Relaxed surfaces of Ir4Sn5 (P-4c2)

Miller indices refer to the conventional cell with roughly a = 6.1 Å, c = 19.6 Å. A slab's termination, or an adsorbate's site, needn't be the most stable one. Unless it was free, the lattice is the bulk crystal's, which may come from another functional.

A (104) slab (48 Ir and 60 Sn atoms), relaxed in r2SCAN with the first 42 atoms held:
108
Lattice="6.0469 0 0 0 31.1902 0 0 0 25.4759" pbc="T T F"
Sn 5.161 13.793 10.68
Sn 0.886 29.388 10.68
Sn 4.801 7.111 11.03
Sn 4.006 10.627 10.978
Sn 1.246 22.706 11.03
Sn 2.041 26.222 10.978
Sn 4.65 3.725 11.507
Sn 1.397 19.32 11.507
Ir 3.023 13.049 11.978
Sn 1.898 15.486 11.966
Ir 3.023 28.644 11.978
Sn 4.149 31.081 11.966
Ir 0 9.222 12.067
Ir 0 24.817 12.067
Ir 0 1.729 12.44
Ir 3.023 5.555 12.352
Sn 0.886 11.627 12.444
Ir 0 17.324 12.44
Ir 3.023 21.151 12.352
Sn 5.161 27.222 12.444
Ir 3.023 2.13 12.933
Ir 3.023 17.725 12.933
Ir 0 6.217 13.164
Sn 2.041 7.871 13.222
Ir 0 14.014 13.164
Ir 0 21.812 13.164
Sn 4.006 23.466 13.222
Ir 0 29.609 13.164
Ir 3.023 10.303 13.394
Ir 3.023 25.898 13.394
Sn 1.246 3.946 13.607
Sn 4.801 19.541 13.607
Sn 1.397 0.41 14.206
Sn 4.65 16.005 14.206
Sn 4.149 12.542 14.362
Sn 1.898 28.138 14.362
Sn 5.161 9.104 14.498
Sn 0.886 24.699 14.498
Sn 4.801 2.422 14.848
Sn 4.006 5.938 14.796
Sn 1.246 18.017 14.848
Sn 2.041 21.533 14.796
Sn 4.506 12.266 7.266
Sn 1.541 27.861 7.266
Sn 1.728 0.663 7.427
Sn 4.319 16.258 7.427
Sn 4.899 8.808 7.934
Sn 1.148 24.403 7.934
Sn 4.295 4.87 8.094
Sn 1.752 20.465 8.094
Ir 5.921 14.196 8.324
Ir 0.126 29.791 8.324
Ir 3.03 2.655 8.635
Ir 2.992 10.461 8.627
Ir 3.017 18.25 8.635
Ir 3.055 26.056 8.627
Sn 4.983 0.923 8.723
Sn 1.063 16.518 8.723
Ir 0.085 6.621 8.779
Ir 5.962 22.216 8.779
Ir 3.146 7.114 8.971
Ir 2.901 22.709 8.971
Ir 5.952 11.089 9.197
Ir 0.095 26.684 9.197
Ir 6.011 3.247 9.301
Sn 1.953 12.748 9.292
Ir 0.036 18.842 9.301
Sn 4.094 28.343 9.292
Ir 3.084 15.077 9.561
Ir 2.963 30.672 9.561
Sn 1.293 8.806 9.75
Sn 4.754 24.401 9.75
Sn 1.804 5.002 9.997
Sn 4.243 20.597 9.997
Sn 1.781 1.63 10.609
Sn 4.266 17.225 10.609
Sn 1.197 14.56 15.537
Sn 4.85 30.155 15.537
Ir 3.022 8.294 15.804
Ir 3.025 23.889 15.804
Ir 6.024 4.499 15.932
Sn 1.833 10.668 15.858
Ir 0.023 20.094 15.932
Sn 4.214 26.263 15.858
Ir 3.036 0.737 16.232
Ir 3.01 16.332 16.232
Ir 5.915 12.385 16.369
Ir 0.132 27.98 16.369
Sn 0.976 6.841 16.518
Sn 5.071 22.436 16.518
Ir 2.922 12.906 16.644
Ir 3.124 28.501 16.644
Ir 0.049 1.254 16.734
Ir 5.998 16.849 16.734
Sn 1.988 3.041 16.831
Sn 4.059 18.636 16.831
Ir 5.918 9.222 16.908
Ir 0.129 24.817 16.908
Ir 3.158 5.352 17.105
Ir 2.889 20.947 17.105
Sn 4.736 14.638 17.392
Sn 1.311 30.233 17.392
Sn 4.81 3.304 18.049
Sn 4.314 11.031 17.961
Sn 1.237 18.899 18.049
Sn 1.733 26.626 17.961
Sn 4.258 7.493 18.106
Sn 1.789 23.088 18.106

A (112) slab (48 Ir and 60 Sn atoms), relaxed in r2SCAN with the first 40 atoms held:
108
Lattice="8.5516 0 0 0 21.469 0 0 0 26.2485" pbc="T T F"
Sn 6.227 6.848 11.082
Ir 0 5.625 11.163
Sn 1.951 15.136 11.245
Ir 4.276 16.36 11.163
Sn 4.637 13.095 11.506
Sn 0 0.04 11.664
Ir 6.414 1.66 11.772
Ir 2.138 12.394 11.772
Sn 5.89 19.125 11.971
Sn 2.324 6.401 12.113
Ir 4.276 8.156 12.262
Ir 0 18.89 12.262
Sn 4.838 3.848 12.519
Sn 8.191 12.678 12.466
Sn 2.662 18.837 12.633
Ir 2.138 3.813 12.707
Ir 6.414 14.548 12.707
Sn 7.99 3.7 12.861
Ir 0 10.141 13.124
Sn 2.684 10.141 13.124
Sn 5.868 10.141 13.124
Ir 4.276 20.875 13.124
Sn 7.99 16.582 13.387
Ir 6.414 5.734 13.541
Ir 2.138 16.468 13.541
Sn 2.662 1.444 13.616
Sn 4.838 16.433 13.729
Sn 8.191 7.604 13.782
Ir 0 1.391 13.986
Ir 4.276 12.126 13.986
Sn 2.324 13.881 14.136
Sn 5.89 1.157 14.278
Ir 2.138 7.887 14.476
Ir 6.414 18.622 14.476
Sn 0 20.241 14.585
Sn 4.637 7.186 14.743
Sn 1.951 5.145 15.004
Ir 4.276 3.922 15.085
Ir 0 14.656 15.085
Sn 6.227 13.433 15.167
Sn 2.048 8.736 7.243
Sn 4.511 1.706 7.665
Sn 8.519 15.163 7.651
Ir 4.243 7.522 7.837
Sn 6.715 8.164 7.92
Ir 2.211 3.14 8.035
Sn 1.905 0.294 8.121
Ir 6.34 13.94 8.259
Sn 3.827 14.398 8.273
Sn 0.504 5.357 8.497
Ir 0.074 9.777 8.483
Ir 4.22 20.569 8.508
Sn 6.807 20.659 8.69
Sn 3.722 5.182 8.763
Ir 6.363 5.682 8.806
Ir 1.998 16.119 8.858
Sn 7.013 11.684 9.241
Sn 1.71 11.758 9.184
Ir 8.396 1.137 9.339
Ir 4.347 11.956 9.262
Sn 3.584 18.142 9.289
Sn 6.797 3.179 9.539
Ir 2.094 7.235 9.583
Ir 6.26 18.253 9.627
Sn 0.359 18.083 9.667
Sn 3.951 9.311 9.806
Ir 0.093 13.715 10.028
Ir 4.227 2.952 10.122
Sn 6.609 15.628 10.233
Sn 1.461 2.901 10.431
Ir 1.943 20.142 10.398
Ir 6.417 9.509 10.604
Sn 4.155 0.409 10.72
Sn 0.358 8.737 10.845
Sn 0.358 11.545 15.404
Sn 4.155 19.873 15.528
Ir 6.417 10.773 15.644
Sn 1.461 17.38 15.817
Ir 1.943 0.14 15.85
Sn 6.609 4.653 16.015
Ir 4.227 17.33 16.126
Ir 0.093 6.566 16.221
Sn 3.951 10.971 16.443
Ir 6.26 2.029 16.621
Sn 0.359 2.198 16.581
Ir 2.094 13.047 16.665
Sn 6.797 17.102 16.709
Ir 8.396 19.144 16.91
Sn 3.584 2.139 16.96
Ir 4.347 8.325 16.987
Sn 7.013 8.598 17.007
Sn 1.71 8.524 17.064
Ir 1.998 4.163 17.39
Ir 6.363 14.599 17.443
Sn 3.722 15.099 17.485
Sn 6.807 21.091 17.558
Ir 4.22 21.182 17.74
Ir 0.074 10.505 17.765
Sn 0.504 14.925 17.752
Sn 3.827 5.884 17.975
Ir 6.34 6.341 17.99
Sn 1.905 19.988 18.127
Ir 2.211 17.141 18.213
Sn 6.715 12.118 18.329
Ir 4.243 12.76 18.412
Sn 8.519 5.119 18.598
Sn 4.511 18.575 18.583
Sn 2.048 11.546 19.006

A (111) slab (48 Ir and 60 Sn atoms), relaxed in r2SCAN with the first 42 atoms held:
108
Lattice="8.5516 0 0 4.2758 20.1512 0 0 0 27.7196" pbc="T T F"
Sn 10.503 17.153 11.402
Ir 4.276 0.882 11.67
Ir 6.414 11.579 11.805
Sn 6.937 0.902 12.044
Ir 8.552 2.996 12.129
Sn 4.637 15.201 12.056
Sn 6.937 5.091 12.215
Sn 8.912 10.943 12.203
Ir 10.689 14.566 12.454
Ir 4.276 5.111 12.588
Sn 1.614 4.938 12.92
Sn 6.227 8.992 12.856
Ir 6.414 16.86 12.952
Sn 8.191 14.979 13.079
Ir 8.552 7.807 13.174
Sn 7.99 18.988 13.223
Ir 10.689 18.906 13.396
Sn 4.838 18.908 13.587
Sn 4.276 2.659 13.685
Ir 4.276 10.504 13.759
Ir 2.138 1.049 13.894
Sn 2.324 8.753 13.954
Sn 2.684 12.618 14.218
Sn 5.868 12.618 14.218
Ir 8.552 12.618 14.218
Ir 6.414 4.036 14.543
Sn 10.876 16.484 14.483
Ir 4.276 14.733 14.678
Sn 8.552 2.427 14.752
Sn 4.838 6.328 14.85
Ir 2.138 6.331 15.041
Sn 7.99 6.249 15.214
Ir 8.552 17.429 15.263
Sn 8.191 10.258 15.358
Sn 5.89 0.148 15.517
Ir 6.414 8.377 15.485
Sn 6.227 16.245 15.581
Ir 4.276 20.126 15.849
Ir 10.689 10.671 15.983
Sn 8.912 14.294 16.234
Sn 6.937 20.146 16.222
Ir 4.276 2.089 16.308
Sn 6.208 2.969 7.223
Sn 2.425 2.121 7.833
Ir 8.391 1.774 7.893
Sn 8.272 16.555 7.875
Ir 4.097 4.128 8.083
Sn 2.629 6.391 8.113
Sn 5.841 6.194 8.408
Sn 3.662 15.851 8.53
Sn 12.028 19.558 8.599
Ir 8.494 6.021 8.653
Sn 2.164 9.985 8.677
Ir 6.159 15.49 8.854
Ir 10.364 17.61 8.863
Ir 4.285 8.423 8.961
Ir 6.123 19.995 9.113
Sn 8.762 19.748 9.242
Ir 6.16 1.627 9.607
Sn 8.566 3.65 9.613
Sn 6.531 9.731 9.589
Ir 8.661 11.287 9.663
Sn 7.027 13.348 9.956
Sn 10.186 13.498 9.999
Ir 4.293 13.713 10.04
Ir 2.241 5.028 10.365
Sn 6.368 17.584 10.368
Sn 4.299 3.316 10.531
Ir 8.564 15.585 10.488
Sn 9.168 7.35 10.698
Ir 6.468 7.273 10.807
Ir 4.066 18.84 11.077
Sn 3.8 7.224 11.171
Sn 3.911 11.344 11.155
Sn 1.541 1 11.339
Ir 2.219 9.351 11.333
Sn 2.642 4.091 16.233
Sn 4.608 9.972 16.385
Ir 6.39 13.706 16.612
Ir 8.634 4.221 16.739
Sn 1.899 8.098 17.051
Ir 10.583 16.124 17.133
Sn 6.204 3.487 17.241
Sn 3.929 14.14 17.308
Ir 4.352 7.288 17.355
Ir 6.316 17.908 17.552
Sn 12.169 18.353 17.65
Sn 9.008 18.188 17.804
Ir 6.332 0.402 18.015
Ir 8.701 9.823 17.953
Sn 8.688 1.671 18.073
Sn 6.831 7.832 18.05
Ir 4.39 11.62 18.323
Sn 10.325 11.852 18.435
Sn 6.987 11.964 18.543
Ir 2.241 3.196 18.604
Ir 8.654 13.92 18.762
Ir 6.621 5.426 18.874
Sn 6.769 15.67 18.909
Ir 4.277 16.24 18.905
Sn 4.195 1.518 19.044
Sn 3.983 5.195 19.084
Sn 9.232 5.291 19.195
Ir 2.407 7.308 19.502
Sn 4.169 9.246 19.529
Ir 6.704 9.765 19.836
Sn 10.65 15.174 19.76
Sn 8.982 8.668 20.411

A (103) slab (48 Ir and 60 Sn atoms), relaxed in r2SCAN with the first 48 atoms held:
108
Lattice="6.0469 0 0 0 26.7745 0 0 0 28.5823" pbc="T T F"
Ir 0 13.205 11.378
Sn 5.161 15.639 11.408
Sn 1.246 23.638 11.431
Sn 5.161 2.096 11.577
Sn 1.397 7.684 11.607
Ir 0 18.104 11.78
Ir 3.023 9.617 12.182
Sn 4.006 25.779 12.323
Ir 3.023 14.464 12.538
Sn 1.397 20.224 12.527
Sn 1.898 3.954 12.608
Sn 4.006 12.032 12.714
Ir 0 5.841 12.816
Ir 0 10.387 12.892
Sn 4.801 22.307 12.876
Ir 3.023 1.545 12.968
Ir 3.023 6.309 13.246
Sn 1.898 16.819 13.176
Sn 0.886 0.204 13.632
Ir 0 24.544 13.601
Sn 4.801 8.202 13.655
Sn 0.886 13.435 13.801
Sn 4.65 19.023 13.831
Ir 0 2.669 14.004
Ir 3.023 20.955 14.406
Sn 2.041 10.344 14.547
Sn 4.65 4.788 14.751
Sn 4.149 15.293 14.832
Ir 3.023 25.803 14.761
Sn 2.041 23.371 14.937
Ir 0 17.18 15.039
Sn 1.246 6.871 15.1
Ir 0 21.725 15.116
Ir 3.023 12.883 15.192
Sn 4.149 1.383 15.399
Ir 3.023 17.647 15.47
Ir 0 9.108 15.825
Sn 5.161 11.542 15.855
Sn 1.246 19.541 15.878
Sn 5.161 24.774 16.025
Sn 1.397 3.587 16.055
Ir 0 14.007 16.227
Ir 3.023 5.52 16.63
Sn 4.006 21.682 16.771
Ir 3.023 10.367 16.985
Sn 1.397 16.127 16.975
Sn 1.898 26.632 17.055
Sn 4.006 7.936 17.161
Sn 1.066 12.331 7.435
Ir 3.155 13.757 7.922
Sn 4.29 3.987 7.988
Sn 3.966 16.192 8.046
Sn 1.759 8.258 8.053
Ir 2.836 18.478 8.303
Ir 6.002 10.131 8.461
Sn 4.491 26.756 8.483
Ir 2.846 10.631 8.58
Ir 5.932 14.643 8.727
Sn 1.636 20.682 8.809
Ir 3 6.129 8.901
Ir 5.892 2.09 9.19
Sn 1.028 4.461 9.264
Sn 4.719 12.29 9.283
Sn 0.809 17.181 9.286
Ir 0.033 6.862 9.511
Sn 4.755 23.431 9.572
Sn 4.253 8.723 9.907
Sn 2.088 14.439 10.123
Ir 2.903 25.197 10.074
Ir 3.065 3.167 10.295
Sn 1.917 0.815 10.357
Sn 4.151 19.377 10.38
Ir 5.967 25.826 10.501
Sn 1.273 10.941 10.644
Ir 5.961 21.352 10.604
Ir 3.003 16.962 10.783
Ir 3.002 21.759 10.899
Sn 4.25 5.467 11.017
Ir 0.02 6.288 17.278
Sn 4.734 18.181 17.303
Ir 0.022 1.725 17.371
Ir 2.998 24.207 17.405
Sn 1.829 12.683 17.65
Ir 3.068 2.169 17.73
Ir 6.012 20.408 18.074
Sn 4.818 4.105 18.156
Sn 0.937 9.017 18.206
Sn 0.983 22.811 18.311
Ir 6.022 25.274 18.343
Sn 4.81 14.866 18.523
Ir 3.025 16.758 18.931
Sn 2.037 6.305 19.082
Ir 3.178 21.468 19.146
Sn 4.543 0.498 19.186
Sn 4.349 11.175 19.158
Sn 1.983 19.14 19.205
Ir 0.045 17.35 19.325
Sn 1.326 2.811 19.547
Ir 3.149 8.766 19.613
Ir 0.173 12.925 19.715
Sn 4.284 23.765 19.757
Ir 3.073 13.371 19.874
Ir 0.122 4.98 20.197
Sn 1.307 15.266 20.338
Ir 5.888 9.586 20.409
Sn 4.802 19.552 20.354
Sn 4.952 7.184 20.653
Sn 1.838 11.167 20.837

A (113) slab (48 Ir and 60 Sn atoms), relaxed in r2SCAN with the first 45 atoms held:
108
Lattice="8.5516 0 0 4.2758 23.5017 0 0 0 26.8596" pbc="T T F"
Sn 7.99 18.682 11.181
Ir 10.689 18.545 11.314
Sn 10.876 15.894 11.469
Sn 4.838 18.479 11.494
Ir 4.276 22.959 11.638
Sn 9.113 3.938 11.783
Sn 6.6 6.523 11.808
Ir 6.414 3.872 11.963
Sn 3.714 3.735 12.096
Ir 8.552 8.228 12.249
Sn 8.912 13.225 12.327
Sn 6.227 15.281 12.41
Sn 6.937 1.385 12.463
Ir 6.414 12.489 12.473
Ir 8.552 16.5 12.534
Ir 6.414 20.512 12.596
Ir 4.276 1.271 12.819
Sn 8.552 22.09 12.972
Sn 1.614 0.991 13.068
Ir 2.138 5.627 13.106
Sn 3.915 12.653 13.204
Ir 4.276 10.042 13.43
Sn 6.959 10.042 13.43
Sn 10.144 10.042 13.43
Sn 3.915 7.43 13.655
Ir 10.689 14.456 13.754
Sn 10.166 19.092 13.792
Sn 4.276 21.495 13.887
Ir 4.276 18.812 14.04
Ir 8.552 3.583 14.325
Ir 10.689 23.073 14.264
Sn 6.227 4.803 14.449
Ir 6.414 7.594 14.387
Sn 6.937 18.698 14.396
Sn 8.912 6.858 14.533
Ir 8.552 11.855 14.611
Sn 3.714 16.349 14.764
Ir 6.414 16.211 14.897
Sn 6.6 13.56 15.051
Sn 9.113 16.145 15.077
Ir 8.552 20.626 15.221
Sn 4.838 1.605 15.366
Sn 2.324 4.189 15.391
Ir 2.138 1.539 15.545
Sn 7.99 1.401 15.678
Sn 6.319 9.753 7.345
Ir 8.366 8.288 7.81
Sn 2.189 9.121 7.868
Sn 4.258 6.836 8.261
Ir 1.754 6.269 8.373
Sn 7.693 5.864 8.49
Ir 4.278 10.355 8.761
Sn 3.026 3.95 9.006
Sn 4.361 15.944 8.979
Ir 8.876 3.733 9.2
Ir 10.686 14.629 9.211
Sn 0.201 1.086 9.313
Sn 8.154 15.052 9.372
Sn 6.215 2.838 9.473
Ir 6.238 7.809 9.503
Sn 2.712 12.204 9.777
Sn 5.926 12.235 9.807
Ir 8.582 12.482 9.922
Ir 6.467 0.167 10.016
Sn 8.126 9.776 10.027
Sn 3.946 0.271 10.073
Sn 5.963 21.501 10.145
Ir 6.424 16.741 10.29
Ir 8.571 21.18 10.592
Ir 2.196 2.024 10.694
Sn 11.167 21.066 10.662
Sn 1.824 7.141 10.781
Ir 2.047 9.872 10.801
Ir 4.207 6.111 10.941
Sn 4.524 9.07 11.004
Ir 4.368 14.053 10.983
Ir 4.397 6.03 15.897
Sn 4.803 10.86 15.869
Ir 2.241 10.3 16.001
Sn 10.673 12.986 15.972
Ir 10.654 18.065 16.15
Sn 6.871 22.521 16.214
Ir 4.257 22.4 16.271
Ir 4.515 14.51 16.481
Ir 6.436 3.34 16.57
Sn 3.859 19.826 16.704
Sn 10.193 22.123 16.723
Sn 8.346 10.253 16.865
Ir 6.399 20.017 16.862
Ir 8.676 7.554 16.962
Sn 6.04 7.758 17.066
Sn 2.776 7.91 17.067
Ir 6.476 12.175 17.34
Sn 8.213 4.973 17.496
Sn 6.295 16.481 17.497
Sn 8.577 18.91 17.496
Ir 2.177 5.476 17.631
Ir 8.969 16.324 17.669
Sn 4.386 4.136 17.898
Sn 3.119 16.367 18.011
Ir 4.434 9.653 18.094
Sn 8.153 13.982 18.321
Ir 10.76 13.828 18.382
Ir 4.883 18.285 18.524
Sn 2.451 11.099 18.879
Sn 4.711 13.283 18.874
Ir 8.561 11.608 19.165
Sn 6.47 10.184 19.525
